Relaxed structures: In0.3125Al0.3125Ga0.375As0.75Sb0.25/AlAs0.125Sb0.875 on GaAs0.3125Sb0.6875(001)

Each layer is strained to the substrate's lattice, and an alloy is one quasirandom cell.

Bulk In0.3125Al0.3125Ga0.375As0.75Sb0.25, strained in its (001) plane (5 Al, 12 As, 6 Ga, 5 In and 4 Sb atoms), relaxed in r2SCAN+rVV10:
32
Lattice="8.4372 0 0 0 8.4372 0 0 0 11.6881" pbc="T T T"
In 0.071 4.216 0.62
Ga 0.014 0.012 0.702
Al 4.211 0.02 0.72
In 4.148 4.196 0.659
As 2.098 0.085 2.037
As 6.347 8.425 2.116
As 2.086 4.135 2.245
Sb 6.352 4.239 2.341
Ga 2.027 2.044 3.525
Ga 6.43 1.953 3.64
In 2.102 6.394 3.592
Al 6.34 6.506 3.73
As 0.057 1.982 5.027
Sb 4.179 2.005 5.031
As 8.393 6.449 5.113
As 4.267 6.452 5.1
Ga 0.098 0.013 6.538
In 0.071 4.196 6.521
In 4.143 4.295 6.606
Al 4.097 8.356 6.612
As 2.085 8.409 8.029
Sb 6.341 8.425 8.017
As 2.084 4.228 8.235
Sb 6.35 4.224 8.256
Ga 2.107 2.027 9.48
Al 2.091 6.391 9.51
Ga 6.324 2.026 9.632
Al 6.34 6.405 9.703
As 0.026 1.987 10.9
As 4.188 1.984 10.906
As 0.049 6.461 10.93
As 4.167 6.454 10.938

Bulk AlAs0.125Sb0.875, strained in its (001) plane (AlAs0.125Sb0.875), relaxed in r2SCAN+rVV10:
{"group": "C2", "cell": {"a": 11.932, "b": 11.932, "c": 12.463, "beta": 90.0}, "sites": [["Al", "2a", 0, 0.2388, 0], ["Al", "2a", 0, 0.7502, 0], ["Al", "2b", 0, 0.2499, 0.5], ["Al", "2b", 0, 0.7519, 0.5], ["Al", "4c", 0.0006, 0.4989, 0.2481], ["Al", "4c", 0.0059, 0.0062, 0.242], ["Al", "4c", 0.2425, 0.2445, 0.2404], ["Al", "4c", 0.2431, 0.0059, 0.0075], ["Al", "4c", 0.249, 0.999, 0.5017], ["Al", "4c", 0.2499, 0.2502, 0.7501], ["As", "4c", 0.1221, 0.1255, 0.1222], ["Sb", "4c", 0.1227, 0.1244, 0.6274], ["Sb", "4c", 0.1243, 0.8775, 0.3725], ["Sb", "4c", 0.125, 0.3731, 0.8777], ["Sb", "4c", 0.1255, 0.3726, 0.3726], ["Sb", "4c", 0.1257, 0.877, 0.8769], ["Sb", "4c", 0.1275, 0.6255, 0.6274], ["Sb", "4c", 0.1275, 0.6243, 0.1225]]}

A superlattice of the two layers (31 Al, 22 As, 9 Ga, 8 In and 26 Sb atoms), relaxed in r2SCAN:
96
Lattice="8.4372 0 0 0 8.4372 0 0 0 36.2217" pbc="T T T"
In 4.144 4.093 0.614
Ga 8.409 0.016 0.74
Al 4.234 0.11 0.698
In 0.082 4.222 0.65
As 2.104 0.104 2.023
As 6.325 0.01 2.156
As 2.111 4.116 2.25
Sb 6.333 4.229 2.336
Ga 2.024 2.039 3.551
In 2.127 6.396 3.582
Ga 6.432 1.968 3.68
Al 6.318 6.498 3.738
As 0.06 1.985 5.06
Sb 4.176 2.005 5.063
As 8.398 6.446 5.098
As 4.265 6.451 5.13
In 0.071 4.207 6.547
Ga 0.097 0.001 6.553
In 4.143 4.295 6.641
Al 4.097 8.355 6.642
Sb 6.343 8.418 8.045
As 2.082 8.403 8.055
As 2.082 4.231 8.268
Sb 6.352 4.225 8.293
Ga 2.106 2.024 9.513
Al 2.093 6.392 9.546
Ga 6.328 2.019 9.668
Al 6.34 6.408 9.742
As 0.029 1.981 10.943
As 4.186 1.978 10.949
As 0.052 6.464 10.967
As 4.166 6.461 10.979
In 0.07 4.218 12.344
Ga 0.026 0.007 12.443
In 4.149 4.2 12.384
Al 4.204 0.018 12.466
As 2.097 0.08 13.813
As 6.354 8.419 13.85
As 2.086 4.141 13.969
Sb 6.352 4.242 14.063
Ga 2.029 2.067 15.28
Ga 6.43 1.951 15.361
In 2.092 6.372 15.366
Al 6.354 6.504 15.466
As 0.04 2.049 16.779
Sb 4.199 2.055 16.781
As 4.29 6.413 16.854
As 8.375 6.393 16.915
Al 8.426 4.183 18.119
Al 4.247 4.326 18.161
Al 0.103 0.042 18.283
Al 4.118 8.361 18.348
Sb 2.114 4.218 19.706
As 2.105 0.014 19.782
Sb 6.336 0.034 19.783
Sb 6.337 4.19 19.75
Al 2.09 6.421 21.196
Al 2.205 2.03 21.259
Al 6.356 6.326 21.288
Al 6.218 2.114 21.389
Sb 0.025 2.103 22.805
As 4.181 2.096 22.805
Sb 0.029 6.339 22.845
Sb 4.198 6.335 22.797
Al 4.212 0.099 24.293
Al 4.2 4.114 24.277
Al 0.004 0.015 24.409
Al 0.016 4.207 24.392
Sb 2.138 0.017 25.941
Sb 6.297 0.02 25.933
Sb 2.139 4.201 25.932
Sb 6.299 4.201 25.927
Al 2.114 2.115 27.529
Al 6.326 2.102 27.546
Al 2.125 6.321 27.501
Al 6.311 6.337 27.519
Sb 0.015 2.101 29.118
Sb 4.206 2.103 29.118
Sb 0.015 6.335 29.112
Sb 4.203 6.334 29.112
Al 0.105 0.011 30.734
Al 0.007 4.206 30.703
Al 4.21 4.22 30.68
Al 4.12 8.436 30.707
As 2.133 0.026 32.181
Sb 6.312 0.007 32.189
Sb 2.124 4.198 32.296
Sb 6.309 4.194 32.277
Al 2.129 6.486 33.666
Al 2.205 1.952 33.766
Al 6.205 2.058 33.844
Al 6.314 6.356 33.783
Sb 0 1.993 35.258
As 4.193 1.961 35.271
Sb 4.186 6.436 35.322
Sb 0.037 6.458 35.271
